Relaxed crystal structures

N2S3O (P21), relaxed in r2SCAN+D4:
{"group": "P2_1", "cell": {"a": 5.883, "b": 4.519, "c": 8.623, "beta": 91.47}, "sites": [["S", "2a", 0.9547, 0.0266, 0.1817], ["S", "2a", 0.3253, -0.0687, 0.1287], ["S", "2a", 0.2527, 0, 0.4396], ["N", "2a", 1.0032, -0.0253, 0.3674], ["N", "2a", 0.4244, -0.0236, 0.3041], ["O", "2a", 0.9259, 0.3461, 0.1514]]}

(N3S4)(NO3) (Fmm2), relaxed in r2SCAN+D4:
{"group": "Fmm2", "cell": {"a": 6.094, "b": 11.246, "c": 10.844}, "sites": [["S", "8c", 0, 0.0946, 0], ["S", "8c", 0, 0.129, 0.2764], ["N", "8c", 0, 0.1399, 0.135], ["N", "4a", 0, 0, 0.3325], ["N", "4a", 0, 0, 0.6646], ["O", "4a", 0, 0, 0.7822], ["O", "8c", 0, 0.0968, 0.6094]]}

N2S3O2 (P21), relaxed in r2SCAN+D4:
{"group": "P2_1", "cell": {"a": 5.84, "b": 5.432, "c": 7.667, "beta": 92.67}, "sites": [["S", "2a", 0.9778, 0.084, 0.1859], ["S", "2a", 0.344, 0.0512, 0.1371], ["S", "2a", 0.2428, 0.4368, 0.3505], ["N", "2a", 0.9997, 0.3211, 0.3135], ["N", "2a", 0.4285, 0.2853, 0.2552], ["O", "2a", 0.8528, 0.1435, 0.0242], ["O", "2a", 0.8964, 0.8735, 0.2783]]}

N2S3O2 (P21), relaxed in r2SCAN+rVV10:
{"group": "P2_1", "cell": {"a": 5.808, "b": 5.397, "c": 7.616, "beta": 92.91}, "sites": [["S", "2a", 0.9789, 0.084, 0.1858], ["S", "2a", 0.3471, 0.0517, 0.1368], ["S", "2a", 0.2456, 0.4393, 0.3523], ["N", "2a", 1.0011, 0.3222, 0.3149], ["N", "2a", 0.4322, 0.2874, 0.2561], ["O", "2a", 0.8525, 0.1442, 0.0228], ["O", "2a", 0.8969, 0.8717, 0.2782]]}

N2SeS2O2 (P21), relaxed in r2SCAN+D4:
{"group": "P2_1", "cell": {"a": 5.891, "b": 5.452, "c": 7.666, "beta": 92.98}, "sites": [["S", "2a", 0.9719, 0.084, 0.1888], ["S", "2a", 0.3391, 0.0535, 0.1387], ["Se", "2a", 0.2408, 0.4585, 0.3619], ["N", "2a", 0.9849, 0.3027, 0.327], ["N", "2a", 0.4329, 0.2842, 0.249], ["O", "2a", 0.8552, 0.1487, 0.0243], ["O", "2a", 0.89, 0.8631, 0.2687]]}

N2S3O5 (Cm), relaxed in r2SCAN+D4:
{"group": "Cm", "cell": {"a": 10.313, "b": 7.747, "c": 4.705, "beta": 119.32}, "sites": [["S", "2a", 0.175, 0, 0.073], ["N", "4b", 0.1048, 0.1712, 0.0973], ["S", "4b", 0.9537, 0.1873, 1.1271], ["O", "2a", 0.9503, 0, 0.2896], ["O", "4b", 0.9784, 0.3065, 0.3764], ["O", "4b", 0.829, 0.2001, 0.8097]]}

N2S3O2·H2O (Cm), relaxed in r2SCAN+D4:
{"group": "Cm", "cell": {"a": 7.474, "b": 7.219, "c": 6.347, "beta": 124.46}, "sites": [["S", "2a", 0.985, 0, 0.803], ["S", "2a", 0.0667, 0, 0.1937], ["S", "2a", 0.424, 0, 0.1716], ["N", "2a", 0.2317, 0, 0.8798], ["N", "2a", 0.3285, 0, 0.3367], ["O", "4b", 0.8762, 0.1695, 0.6724], ["O", "2a", 0.6432, 0, 0.9082], ["H", "4b", 0.5598, 0.1053, 0.8031]]}

N2S3O·H2O (P1), relaxed in r2SCAN+D4:
{"group": "P1", "cell": {"a": 5.705, "b": 4.737, "c": 5.96, "alpha": 113.51, "beta": 118.52, "gamma": 82.68}, "sites": [["S", "1a", 0.985, 0.985, 0.795], ["S", "1a", 0.0355, 0.1897, 0.2299], ["S", "1a", 0.3751, 0.4817, 0.1692], ["N", "1a", 0.2586, 0.1775, 0.8914], ["N", "1a", 0.2438, 0.4758, 0.3458], ["O", "1a", 0.7447, 0.117, 0.6351], ["O", "1a", 0.6698, 0.7031, 0.9504], ["H", "1a", 0.5176, 0.8, 0.8524], ["H", "1a", 0.668, 0.5028, 0.8123]]}

N2S3O (Cc), relaxed in r2SCAN+D4:
{"group": "Cc", "cell": {"a": 5.782, "b": 13.313, "c": 6.35, "beta": 107.19}, "sites": [["S", "4a", 0.023, 0.0923, 0.935], ["S", "4a", 0.3624, 0.0962, 0.8226], ["S", "4a", 0.4448, 0.1595, 0.2474], ["N", "4a", 0.159, 0.1583, 0.1557], ["N", "4a", 0.5512, 0.1273, 1.0581], ["O", "4a", -0.0059, 0.9873, -0.0061]]}

N2S3O (P1), relaxed in r2SCAN+D4:
{"group": "P1", "cell": {"a": 6.982, "b": 8.284, "c": 6.277, "alpha": 109.76, "beta": 83.96, "gamma": 136}, "sites": [["S", "1a", 0.9307, 0.1153, 0.935], ["S", "1a", 0.2699, 0.4545, 0.8336], ["S", "1a", 0.2712, 0.5884, 0.2957], ["N", "1a", -0.0161, 0.2984, 0.1918], ["N", "1a", 0.4192, 0.6696, 0.093], ["O", "1a", 0.0477, 1.0262, 0.9517], ["S", "1a", 0.2051, 1.0089, 0.352], ["S", "1a", 0.5376, 0.3552, 0.2623], ["S", "1a", 0.7284, 0.4046, 0.6615], ["N", "1a", 0.4428, 0.1148, 0.5527], ["N", "1a", 0.7768, 0.5305, 0.4954], ["O", "1a", 1.0224, 0.0302, 0.4568]]}
